Relaxed structures from a DFT study of an O vacancy holding one H in amorphous InGaZnO4 (cooled at 270 K/ps)

They can include metastable forms and reference structures, such as a clean host or a free molecule. Learned potentials proposed many of the starting structures, and made any amorphous part.

A periodic cell (Ga24HIn24O95Zn24, charge +1), relaxed in r2SCAN:
168
Lattice="13.0612 0 0 0 13.0612 0 0 0 13.0612" pbc="T T T"
In 2.184 12.222 0.033
Ga 1.297 2.606 0.218
O 2.18 4.304 0.152
O 9.542 6.046 0.282
O 10.657 0.013 0.353
O 12.58 1.905 0.534
Ga 6.503 3.962 0.547
In 7.58 7.028 0.536
O 10.721 10.104 0.499
Ga 11.73 11.598 0.635
O 3.569 10.849 0.656
O 8.5 8.894 0.842
In 11.476 6.125 1.075
O 5.731 8.427 1.154
O 7.742 12.132 1.228
In 6.914 10.213 1.618
O 7.873 3.875 1.794
O 5.141 4.065 1.766
O 11.857 7.977 1.799
Ga 11.509 1.046 1.871
In 5.689 0.034 1.957
O 1.716 2.713 2.108
O 2.158 12.67 2.071
In 3.152 4.433 2.186
O 11.393 4.435 2.198
In 10.038 9.124 2.274
O 12.079 12.3 2.357
Zn 9.623 3.637 2.528
Zn 8.611 0.032 2.613
O 4.34 1.45 2.648
O 9.821 1.593 2.558
O 6.919 6.664 2.591
O 3.393 8.407 2.579
O 1.131 10.143 2.732
In 3.363 10.511 2.724
O 5.384 11.178 2.685
Ga 2.566 1.247 2.8
O 1.408 5.43 2.806
Ga 5.129 7.599 2.774
Zn 6.632 4.799 3.012
Ga 12.933 8.87 3.001
In 0.081 3.81 3.133
O 8.216 10.007 3.314
O 6.95 0.716 3.505
O 12.324 1.826 3.455
O 4.211 6.102 3.465
In 0.793 12.024 3.529
O 11.457 9.746 3.832
In 2.287 7.061 3.91
O 9.552 7.736 3.867
Zn 7.696 7.993 3.903
Zn 4.909 2.55 4.152
O 5.853 8.511 4.237
O 0.397 7.744 4.312
O 1.706 0.847 4.4
O 3.301 3.65 4.39
O 9.407 12.522 4.355
Zn 11.06 11.565 4.481
O 9.653 3.656 4.649
O 2.905 11.394 4.641
In 9.768 1.508 4.743
O 6.204 4.038 4.732
Ga 13.023 1.486 5.217
Ga 10.443 8.662 5.176
In 8.095 10.902 5.203
O 12.644 12.518 5.189
Ga 6.564 0.63 5.304
O 0.058 3.565 5.27
In 4.584 5.281 5.409
O 4.822 1.167 5.573
Zn 7.948 3.773 5.626
O 2.484 5.891 5.799
O 2.733 8.482 5.768
O 7.969 1.733 5.942
Zn 11.203 3.822 5.927
O 9.985 10.322 5.902
In 3.015 0.202 6.016
In 2.028 3.793 6.104
Zn 12.982 8.048 6.109
Ga 5.664 8.639 6.053
Ga 3.027 10.234 6.086
O 11.305 1.716 6.182
O 11.172 7.425 6.234
O 6.82 12.124 6.231
O 7.473 9.077 6.35
O 5.308 6.915 6.626
O 1.523 1.651 6.745
O 4.742 10.083 6.747
Zn 0.037 11.685 6.866
Ga 2.514 7.211 7.104
O 12.431 9.844 7.124
O 1.967 11.458 7.082
O 4.127 4.128 7.171
O 7.689 4.532 7.391
O 10.679 4.647 7.591
O 0.796 7.399 7.703
Zn 10.618 10.845 7.721
Zn 5.642 11.529 7.695
Zn 5.953 3.852 7.832
Zn 7.959 1.337 7.902
Zn 10.777 6.645 7.889
O 4.028 12.823 8.001
Ga 8.127 8.749 8.061
O 1.395 4.099 8.164
O 11.862 12.335 8.208
In 10.959 1.199 8.293
O 6.224 2.02 8.294
H 3.373 6.796 8.425
O 9.002 7.19 8.432
O 9.174 12.989 8.351
Zn 5.841 6.674 8.45
Ga 1.236 2.109 8.561
Ga 9.091 4.328 8.573
In 0.433 9.195 8.739
O 9.139 10.114 8.707
Ga 4.673 1.303 8.804
O 12.498 2.529 8.751
Zn 12.488 4.454 8.758
O 9.3 2.513 8.937
O 6.511 8.39 9.015
O 2.549 9.372 9.018
In 3.256 4.566 9.108
In 2.459 11.612 9.16
O 3.184 2.415 9.316
O 5.387 5.083 9.436
O 1.386 0.483 9.532
O 11.749 6.056 9.533
O 6.277 11.488 9.511
In 8.329 11.741 9.777
Zn 12.695 12.669 10.034
O 0.548 10.939 10.082
O 8.593 5.046 10.282
Zn 8.964 7.043 10.348
In 2.759 7.787 10.397
O 4.985 0.886 10.582
O 2.196 5.755 10.562
O 11.386 0.869 10.678
O 0.118 8.412 10.661
Zn 9.405 1.751 10.771
Ga 6.255 8.711 10.834
Zn 2.85 1.128 10.861
Zn 6.64 4.8 10.868
Ga 11.964 7.088 11.01
O 3.119 11.969 11.111
O 4.662 7.821 11.227
O 8.025 0.494 11.259
O 10.413 7.998 11.337
In 5.186 11.876 11.321
O 0.426 3.262 11.548
O 7.806 8.034 11.557
Ga 0.749 9.883 11.649
O 8.982 10.933 11.562
Ga 6.398 1.317 11.736
Ga 11.925 2.227 11.855
O 10.274 3.029 11.913
Ga 1.12 4.999 11.89
O 6.67 3.063 11.994
O 5.87 10.095 12.037
Zn 9.462 4.68 12.069
O 2.221 8.887 12.117
Ga 9.45 9.313 12.257
O 12.693 6.04 12.375
O 2.269 1.187 12.645
O 6.588 5.538 12.639
O 0.291 11.246 12.809
Zn 8.934 12.457 12.774
O 5.591 0.19 12.95
In 4.149 9.032 12.968

A periodic cell (Ga24HIn24O95Zn24, charge +1), relaxed in HSE06:
168
Lattice="13.0612 0 0 0 13.0612 0 0 0 13.0612" pbc="T T T"
In 2.177 12.226 0.03
Ga 1.292 2.61 0.217
O 2.168 4.311 0.158
O 9.547 6.038 0.289
O 10.657 13.059 0.364
O 12.575 1.912 0.537
In 7.591 7.029 0.538
O 10.716 10.1 0.513
Ga 6.501 3.969 0.553
Ga 11.733 11.589 0.638
O 3.507 10.822 0.665
O 8.494 8.893 0.856
In 11.474 6.126 1.068
O 5.708 8.465 1.163
O 7.741 12.11 1.245
O 5.123 4.083 1.748
In 6.917 10.209 1.675
O 7.862 3.877 1.805
O 11.856 7.964 1.813
Ga 11.514 1.04 1.87
In 5.68 0.031 1.951
O 1.723 2.72 2.104
O 2.144 12.685 2.059
In 3.147 4.437 2.184
O 11.403 4.453 2.205
In 10.041 9.108 2.273
O 12.086 12.299 2.353
Zn 9.624 3.636 2.537
Zn 8.607 0.033 2.621
O 4.339 1.447 2.642
O 9.834 1.587 2.575
O 6.905 6.676 2.571
O 3.382 8.408 2.63
O 1.119 10.151 2.747
In 3.346 10.5 2.726
O 5.355 11.184 2.657
Ga 2.565 1.251 2.793
O 1.42 5.421 2.821
Ga 5.118 7.613 2.777
Zn 6.601 4.81 3.002
Ga 12.931 8.869 3.006
In 0.084 3.811 3.127
O 8.225 9.999 3.337
O 12.349 1.828 3.438
O 6.938 0.7 3.494
O 4.215 6.105 3.47
In 0.796 12.035 3.516
O 11.447 9.738 3.822
In 2.286 7.052 3.919
O 9.555 7.731 3.864
Zn 7.697 7.974 3.894
Zn 4.893 2.543 4.163
O 5.862 8.512 4.235
O 0.412 7.758 4.316
O 1.714 0.841 4.394
O 3.298 3.655 4.4
O 9.411 12.52 4.365
Zn 11.068 11.563 4.474
O 2.912 11.392 4.641
In 9.759 1.501 4.75
O 9.647 3.64 4.655
O 6.193 4.049 4.728
Ga 13.027 1.486 5.198
Ga 10.446 8.655 5.164
In 8.12 10.891 5.219
O 12.659 12.511 5.18
Ga 6.564 0.611 5.291
O 0.064 3.56 5.258
In 4.576 5.282 5.406
O 4.822 1.138 5.558
Zn 7.933 3.762 5.623
O 2.484 5.894 5.8
O 2.728 8.489 5.784
O 7.962 1.718 5.932
Zn 11.201 3.815 5.923
O 10 10.31 5.901
In 3.015 0.199 6.009
Ga 5.671 8.642 6.046
In 2.023 3.8 6.098
Zn 12.991 8.044 6.121
Ga 3.036 10.237 6.083
O 11.306 1.708 6.165
O 11.181 7.439 6.235
O 6.83 12.108 6.209
O 7.475 9.075 6.358
O 5.299 6.92 6.611
O 1.539 1.654 6.728
O 4.748 10.079 6.742
Zn 0.047 11.685 6.866
Ga 2.524 7.212 7.102
O 1.981 11.456 7.087
O 4.125 4.149 7.17
O 12.448 9.845 7.159
O 7.691 4.516 7.394
O 10.68 4.649 7.59
O 0.816 7.407 7.712
Zn 10.646 10.806 7.729
Zn 5.646 11.536 7.681
Zn 5.947 3.852 7.845
Zn 7.962 1.357 7.903
Zn 10.771 6.643 7.883
O 4.027 12.827 8.002
Ga 8.123 8.752 8.068
O 1.402 4.09 8.153
O 11.858 12.342 8.2
In 10.963 1.199 8.28
O 6.213 2.016 8.284
Zn 5.803 6.684 8.441
H 3.39 6.796 8.428
O 9.011 7.208 8.441
O 9.175 13.018 8.393
Ga 1.242 2.104 8.538
Ga 9.092 4.329 8.573
O 12.505 2.519 8.724
O 9.128 10.128 8.696
Ga 4.673 1.3 8.812
Zn 12.484 4.448 8.756
In 0.465 9.192 8.751
O 9.318 2.52 8.929
O 6.513 8.381 9.024
O 2.562 9.366 9.048
In 3.251 4.556 9.102
In 2.462 11.616 9.162
O 3.189 2.418 9.312
O 5.373 5.087 9.438
O 1.397 0.488 9.514
O 11.755 6.061 9.536
O 6.296 11.543 9.496
In 8.338 11.742 9.78
Zn 12.706 12.679 10.015
O 0.571 10.947 10.078
O 8.585 5.048 10.277
Zn 8.959 7.047 10.355
In 2.781 7.772 10.403
O 4.99 0.902 10.59
O 2.201 5.749 10.556
O 11.404 0.883 10.681
O 0.081 8.444 10.662
Zn 9.429 1.734 10.758
Ga 6.245 8.687 10.837
Zn 2.847 1.13 10.857
Zn 6.624 4.796 10.873
Ga 11.959 7.097 11.008
O 3.128 11.98 11.105
O 4.664 7.791 11.245
O 8.031 0.503 11.278
In 5.192 11.895 11.289
O 10.403 7.99 11.358
O 0.413 3.28 11.563
O 7.798 8.039 11.57
Ga 0.762 9.885 11.641
O 8.983 10.927 11.557
Ga 6.405 1.316 11.748
Ga 11.921 2.238 11.864
O 10.271 3.029 11.912
Ga 1.12 5.009 11.895
O 6.641 3.063 12.01
O 5.816 10.096 11.972
Zn 9.446 4.674 12.064
O 2.224 8.873 12.099
Ga 9.447 9.314 12.268
O 12.696 6.056 12.376
O 2.244 1.183 12.635
O 6.619 5.538 12.644
O 0.293 11.24 12.805
Zn 8.926 12.444 12.784
O 5.606 0.171 12.946
In 4.153 9.055 12.944

A periodic cell (Ga24HIn24O95Zn24, net moment 1 μB), relaxed in r2SCAN:
168
Lattice="13.0612 0 0 0 13.0612 0 0 0 13.0612" pbc="T T T"
In 2.219 12.045 0.018
Ga 1.3 2.495 0.249
O 2.23 4.281 0.184
O 9.453 6.008 0.188
O 10.538 0.044 0.412
In 7.504 7.007 0.441
O 12.561 1.813 0.59
Ga 6.44 3.89 0.562
O 10.807 10.1 0.558
Ga 11.694 11.686 0.645
O 8.529 8.859 0.767
O 3.99 11.218 0.902
In 11.396 6.084 1
O 5.706 8.516 1.108
O 7.707 12.042 1.252
O 7.872 3.973 1.713
O 5.112 3.903 1.82
O 11.826 7.887 1.799
In 6.938 10.158 1.764
Ga 11.443 1.031 1.927
In 5.527 12.901 1.868
O 1.89 12.645 1.995
O 1.645 2.714 2.126
O 11.342 4.409 2.135
In 3.11 4.413 2.268
In 10.03 9.04 2.27
O 11.984 12.276 2.424
Zn 9.58 3.627 2.54
O 6.889 6.655 2.466
Zn 8.479 0.094 2.597
O 4.207 1.287 2.571
O 9.741 1.611 2.571
O 3.396 8.424 2.564
O 1.103 10.083 2.635
Ga 2.431 1.161 2.72
Ga 5.11 7.592 2.694
O 1.372 5.442 2.844
In 3.476 10.488 2.885
Zn 6.627 4.816 2.988
Ga 12.924 8.818 2.973
O 5.533 11.127 3.018
In 0.015 3.831 3.129
O 6.804 0.801 3.384
O 4.204 6.087 3.404
O 8.297 9.913 3.356
O 12.22 1.854 3.493
In 0.786 11.893 3.594
O 11.437 9.694 3.798
In 2.295 7.099 3.936
O 9.557 7.626 3.873
Zn 7.709 7.897 3.911
Zn 4.919 2.478 3.957
O 5.888 8.42 4.174
Zn 11.017 11.567 4.333
O 9.34 12.518 4.314
O 1.642 0.828 4.37
O 3.334 3.626 4.37
O 0.403 7.777 4.351
O 9.653 3.659 4.64
In 9.784 1.491 4.746
O 6.216 4.032 4.675
O 2.775 11.292 4.683
Ga 10.446 8.624 5.147
Ga 6.55 0.625 5.205
Ga 13.006 1.457 5.206
O 0.026 3.602 5.248
In 8.111 10.877 5.227
O 12.568 12.493 5.176
In 4.597 5.249 5.367
O 4.815 1.183 5.486
Zn 7.931 3.754 5.6
O 2.848 8.473 5.74
O 2.515 5.875 5.77
In 3.014 0.246 5.941
O 7.953 1.731 5.879
Zn 11.196 3.835 5.92
O 10.013 10.281 5.889
Ga 5.6 8.675 5.969
In 1.998 3.812 6.063
O 11.305 1.722 6.193
O 11.2 7.429 6.235
Zn 13.005 8.091 6.168
O 6.876 12.177 6.194
O 7.431 9.063 6.335
Ga 2.932 10.223 6.386
O 5.296 6.931 6.55
O 4.797 10.208 6.568
O 1.507 1.737 6.704
Zn 13.038 11.675 6.879
O 1.888 11.814 6.967
Ga 2.615 7.206 7.087
O 4.162 4.154 7.174
O 12.525 9.794 7.255
O 7.72 4.543 7.358
O 10.694 4.696 7.581
Zn 5.655 11.585 7.623
O 0.888 7.355 7.693
Zn 10.701 10.656 7.733
Zn 7.935 1.353 7.854
Zn 5.979 3.953 7.854
Zn 10.757 6.704 7.896
O 4.083 12.902 7.965
O 1.362 4.144 8.142
Ga 8.031 8.73 8.062
In 10.974 1.167 8.287
O 6.241 2.111 8.279
O 2.654 9.749 8.299
O 11.808 12.281 8.25
O 9.156 13.039 8.341
H 3.441 6.768 8.407
Zn 5.529 6.775 8.444
Ga 1.212 2.135 8.538
Ga 9.109 4.332 8.541
O 8.977 7.212 8.452
Zn 12.467 4.493 8.707
O 9.109 10.081 8.672
Ga 4.686 1.381 8.781
O 12.472 2.559 8.755
In 0.721 9.1 8.809
O 9.318 2.529 8.905
O 6.391 8.408 9.011
In 3.226 4.577 9.058
In 2.469 11.769 9.053
O 3.152 2.421 9.291
O 6.338 11.639 9.415
O 1.333 0.54 9.542
O 5.353 5.155 9.521
O 11.777 6.131 9.518
In 8.381 11.735 9.738
O 0.664 10.924 9.987
Zn 12.706 12.609 10.06
O 8.625 5.034 10.274
Zn 8.957 7.068 10.359
O 5.037 1.029 10.566
O 11.378 0.815 10.682
Zn 9.449 1.715 10.704
Zn 6.738 4.791 10.827
O 2.446 5.453 10.798
O 0.17 8.48 10.779
Ga 6.101 8.609 10.836
Zn 2.835 1.135 10.878
Ga 12.005 7.151 11.001
O 3.181 12.083 11.029
O 8.071 0.482 11.231
In 5.242 11.979 11.198
O 4.479 7.839 11.408
O 10.4 8.012 11.367
O 7.569 7.744 11.508
O 0.411 3.156 11.642
Ga 0.65 10.036 11.642
O 9.016 10.925 11.552
Ga 6.482 1.366 11.69
O 5.777 10.119 11.848
Ga 11.904 2.101 11.923
O 10.284 2.956 11.924
Ga 1.068 4.883 11.911
O 6.827 3.106 11.994
Zn 9.5 4.596 12.033
In 3.985 5.99 12.221
O 12.665 5.984 12.329
Ga 9.615 9.4 12.326
O 6.143 5.512 12.634
O 2.14 9.847 12.617
O 0.068 11.57 12.557
O 2.304 1.107 12.687
Zn 8.846 12.451 12.784
O 5.723 0.215 12.886
In 4.1 9.31 12.958

A periodic cell (Ga24HIn24O95Zn24, net moment 1 μB), relaxed in HSE06:
168
Lattice="13.0612 0 0 0 13.0612 0 0 0 13.0612" pbc="T T T"
In 2.209 12.046 0.024
O 2.189 4.273 0.21
O 9.464 5.995 0.185
Ga 1.289 2.498 0.255
O 10.546 0.027 0.422
In 7.524 7 0.44
O 12.55 1.828 0.587
Ga 6.436 3.906 0.559
O 10.787 10.098 0.572
Ga 11.696 11.67 0.657
O 8.528 8.846 0.782
O 3.952 11.217 0.924
In 11.401 6.087 0.992
O 5.682 8.551 1.126
O 7.711 12.025 1.255
O 7.854 3.976 1.722
O 5.089 3.929 1.791
O 11.819 7.879 1.803
In 6.941 10.159 1.782
Ga 11.448 1.026 1.923
In 5.52 12.903 1.872
O 1.859 12.671 1.982
O 1.647 2.715 2.134
O 11.35 4.431 2.144
In 3.102 4.413 2.271
In 10.027 9.028 2.273
O 6.874 6.664 2.446
O 11.986 12.274 2.428
Zn 9.578 3.626 2.539
Zn 8.48 0.084 2.599
O 4.206 1.285 2.578
O 9.75 1.605 2.58
O 3.387 8.421 2.614
O 1.089 10.086 2.633
Ga 2.429 1.164 2.72
Ga 5.1 7.601 2.702
O 1.381 5.434 2.864
In 3.486 10.474 2.896
Zn 6.58 4.82 2.974
Ga 12.919 8.818 2.971
O 5.524 11.131 2.999
In 0.018 3.833 3.123
O 6.802 0.776 3.382
O 4.205 6.088 3.413
O 8.296 9.907 3.362
O 12.238 1.859 3.471
In 0.803 11.891 3.582
O 11.427 9.687 3.789
In 2.29 7.092 3.948
O 9.557 7.627 3.873
Zn 7.708 7.883 3.894
Zn 4.891 2.47 3.992
O 5.893 8.414 4.18
O 0.41 7.786 4.346
Zn 11.03 11.574 4.304
O 9.346 12.515 4.319
O 1.652 0.823 4.372
O 3.327 3.634 4.381
O 9.64 3.643 4.641
In 9.765 1.486 4.744
O 6.198 4.045 4.675
O 2.777 11.284 4.675
Ga 10.449 8.621 5.139
Ga 6.549 0.598 5.197
Ga 13.003 1.453 5.176
O 0.028 3.593 5.237
In 8.132 10.865 5.23
O 12.587 12.488 5.157
In 4.585 5.255 5.373
O 4.814 1.146 5.482
Zn 7.912 3.743 5.594
O 2.507 5.876 5.775
O 2.814 8.477 5.761
In 3.007 0.245 5.943
O 7.943 1.714 5.874
Zn 11.19 3.826 5.908
O 10.018 10.271 5.886
Ga 5.614 8.671 5.971
In 1.989 3.817 6.059
O 11.299 1.71 6.166
O 11.208 7.446 6.237
Zn 13.015 8.091 6.172
O 6.883 12.152 6.175
O 7.436 9.062 6.345
Ga 2.938 10.222 6.392
O 5.282 6.937 6.551
O 4.797 10.192 6.574
O 1.53 1.747 6.693
Zn 13.049 11.679 6.867
O 1.903 11.815 6.963
Ga 2.608 7.201 7.091
O 4.158 4.173 7.176
O 12.539 9.803 7.265
O 7.722 4.527 7.357
O 10.696 4.694 7.575
Zn 5.657 11.583 7.617
O 0.892 7.37 7.709
Zn 10.711 10.649 7.729
Zn 7.94 1.367 7.857
Zn 5.974 3.949 7.862
Zn 10.757 6.698 7.889
O 4.086 12.9 7.976
O 1.374 4.137 8.14
Ga 8.037 8.734 8.068
O 11.807 12.298 8.225
In 10.975 1.172 8.264
O 6.232 2.106 8.279
O 2.654 9.771 8.313
O 9.157 0.001 8.393
H 3.435 6.771 8.419
Zn 5.502 6.794 8.45
Ga 1.222 2.133 8.518
Ga 9.112 4.332 8.534
O 8.99 7.228 8.46
O 12.48 2.546 8.719
Zn 12.468 4.486 8.706
O 9.105 10.095 8.663
Ga 4.69 1.372 8.796
In 0.732 9.116 8.807
O 9.335 2.535 8.895
O 6.407 8.403 9.027
In 3.228 4.562 9.061
In 2.472 11.776 9.053
O 3.163 2.419 9.294
O 6.348 11.65 9.417
O 1.345 0.543 9.521
O 5.349 5.155 9.516
O 11.778 6.125 9.524
In 8.38 11.728 9.745
O 0.667 10.936 9.987
Zn 12.71 12.625 10.025
O 8.619 5.035 10.264
Zn 8.958 7.072 10.364
O 5.049 1.029 10.578
O 11.396 0.827 10.679
Zn 9.468 1.69 10.689
Zn 6.731 4.774 10.822
O 2.47 5.428 10.812
O 0.162 8.497 10.762
Ga 6.115 8.62 10.846
Zn 2.827 1.132 10.879
Ga 12.013 7.157 10.994
O 3.185 12.091 11.025
In 5.239 11.991 11.182
O 8.072 0.485 11.25
O 4.497 7.854 11.42
O 10.408 8.01 11.378
O 7.586 7.772 11.525
O 9.018 10.911 11.546
O 0.4 3.171 11.642
Ga 0.663 10.039 11.633
Ga 6.486 1.355 11.712
O 5.766 10.137 11.83
Ga 11.905 2.114 11.92
O 10.281 2.95 11.914
Ga 1.074 4.886 11.921
O 6.796 3.1 12.004
Zn 9.502 4.593 12.01
In 4.005 6.013 12.211
O 12.675 6.001 12.33
Ga 9.609 9.391 12.335
O 6.166 5.524 12.625
O 2.161 9.85 12.586
O 0.075 11.537 12.586
O 2.274 1.104 12.681
Zn 8.852 12.433 12.786
O 5.721 0.197 12.894
In 4.113 9.343 12.944

A periodic cell (Ga24HIn24O95Zn24, charge -1), relaxed in r2SCAN:
168
Lattice="13.0612 0 0 0 13.0612 0 0 0 13.0612" pbc="T T T"
In 2.211 12.014 0.049
In 3.932 9.132 0.143
O 2.145 4.214 0.234
O 9.445 6.03 0.201
Ga 1.269 2.481 0.27
O 10.485 0.043 0.424
In 7.486 7.05 0.448
Ga 6.417 3.984 0.519
O 10.721 10.098 0.485
O 12.518 1.837 0.58
Ga 11.626 11.67 0.613
O 8.501 8.857 0.842
O 3.988 11.138 0.938
In 11.399 6.091 0.994
O 5.765 8.531 1.182
O 7.685 12.042 1.286
O 7.849 3.949 1.697
O 11.859 7.913 1.749
O 5.095 3.988 1.779
Ga 11.427 1.027 1.915
In 6.939 10.165 1.859
In 5.54 12.911 1.901
O 1.963 12.616 2.041
O 11.34 4.425 2.147
O 1.61 2.672 2.164
In 3.093 4.392 2.245
In 10.057 9.056 2.24
O 11.986 12.27 2.391
Zn 9.567 3.643 2.515
O 6.908 6.64 2.511
Zn 8.481 0.108 2.607
O 4.229 1.328 2.556
O 9.732 1.626 2.558
O 3.438 8.456 2.571
O 1.133 10.084 2.666
Ga 2.457 1.161 2.751
O 1.371 5.435 2.838
Ga 5.152 7.582 2.752
Zn 6.615 4.792 2.982
Ga 12.942 8.819 2.95
In 3.495 10.523 2.955
In 0.011 3.823 3.138
O 5.538 11.166 3.092
O 6.811 0.796 3.419
O 4.195 6.105 3.438
O 8.333 9.924 3.398
O 12.19 1.835 3.509
In 0.771 11.899 3.587
O 9.6 7.632 3.84
O 11.461 9.706 3.772
In 2.292 7.086 3.934
Zn 7.747 7.896 3.944
Zn 4.918 2.472 4.003
O 5.909 8.387 4.25
O 3.332 3.613 4.336
O 0.389 7.75 4.315
Zn 11.021 11.564 4.343
O 9.355 12.531 4.316
O 1.652 0.808 4.388
O 9.676 3.664 4.629
In 9.818 1.503 4.731
O 6.207 4.023 4.681
O 2.794 11.282 4.752
Ga 10.466 8.634 5.123
Ga 6.558 0.602 5.244
Ga 13.016 1.46 5.219
O 12.571 12.495 5.176
O 0.051 3.571 5.257
In 8.14 10.894 5.251
In 4.596 5.263 5.392
O 4.81 1.136 5.482
Zn 7.949 3.74 5.57
O 2.486 5.848 5.748
O 2.738 8.457 5.783
O 7.977 1.716 5.87
Zn 11.211 3.826 5.938
O 10.063 10.303 5.874
In 3.018 0.2 5.97
In 2.045 3.765 6.077
Zn 13.035 8.143 6.131
Ga 5.697 8.618 6.069
O 11.311 1.723 6.208
O 11.228 7.459 6.223
O 6.885 12.155 6.25
O 7.559 9.006 6.26
Ga 2.957 10.18 6.443
O 4.83 10.141 6.612
O 1.509 1.697 6.723
O 5.253 6.916 6.67
Zn 0.004 11.709 6.887
O 1.902 11.782 7.015
O 4.105 4.061 7.1
Ga 2.549 7.137 7.094
O 12.57 9.818 7.236
O 7.732 4.508 7.319
O 10.716 4.689 7.592
O 0.818 7.341 7.69
Zn 10.768 10.68 7.72
Zn 5.662 11.524 7.691
Zn 5.976 3.879 7.774
Zn 7.954 1.367 7.851
Zn 10.885 6.69 7.892
Ga 8.197 8.724 7.997
O 4.093 12.842 7.993
O 6.216 2.023 8.196
O 1.388 4.11 8.164
O 11.829 12.314 8.249
In 10.968 1.185 8.309
H 3.311 6.636 8.402
O 9.108 7.201 8.44
O 2.67 9.727 8.357
O 9.158 13.054 8.37
Ga 9.098 4.37 8.533
Ga 1.225 2.115 8.557
Zn 5.421 6.844 8.621
Zn 12.505 4.471 8.739
O 9.201 10.112 8.655
Ga 4.688 1.33 8.805
O 12.484 2.544 8.767
O 6.574 8.537 8.848
In 0.721 9.087 8.812
O 9.309 2.558 8.914
In 3.268 4.529 9.074
In 2.459 11.75 9.096
O 3.157 2.371 9.308
O 5.382 4.902 9.37
O 11.826 6.098 9.542
O 6.328 11.55 9.507
O 1.322 0.524 9.569
In 8.38 11.727 9.731
O 0.623 10.914 9.983
Zn 12.693 12.623 10.087
O 8.568 5.075 10.265
Zn 8.972 7.078 10.343
O 4.94 7.324 10.456
O 5.029 0.953 10.579
O 11.348 0.831 10.689
Zn 9.413 1.744 10.718
Ga 6.194 8.661 10.66
Zn 6.625 4.814 10.807
O 2.453 5.448 10.808
O 0.198 8.462 10.785
Zn 2.829 1.114 10.915
Ga 12.026 7.136 11.018
O 3.144 12.085 11.069
O 8.052 0.506 11.253
In 5.195 11.871 11.281
O 10.429 7.996 11.365
O 7.748 8.058 11.519
O 0.407 3.145 11.608
Ga 0.588 10.049 11.646
O 8.884 10.911 11.57
Ga 6.439 1.344 11.711
O 5.376 9.878 11.75
Ga 11.889 2.145 11.898
O 10.269 3.006 11.904
Ga 1.094 4.861 11.925
O 6.724 3.103 11.989
Zn 9.45 4.639 12.012
In 3.842 6.557 12.026
O 12.685 5.971 12.345
Ga 9.438 9.319 12.272
O 0.011 11.599 12.537
O 6.225 5.607 12.6
O 2.27 1.081 12.721
O 2.058 9.875 12.651
Zn 8.801 12.444 12.79
O 5.711 0.146 12.9
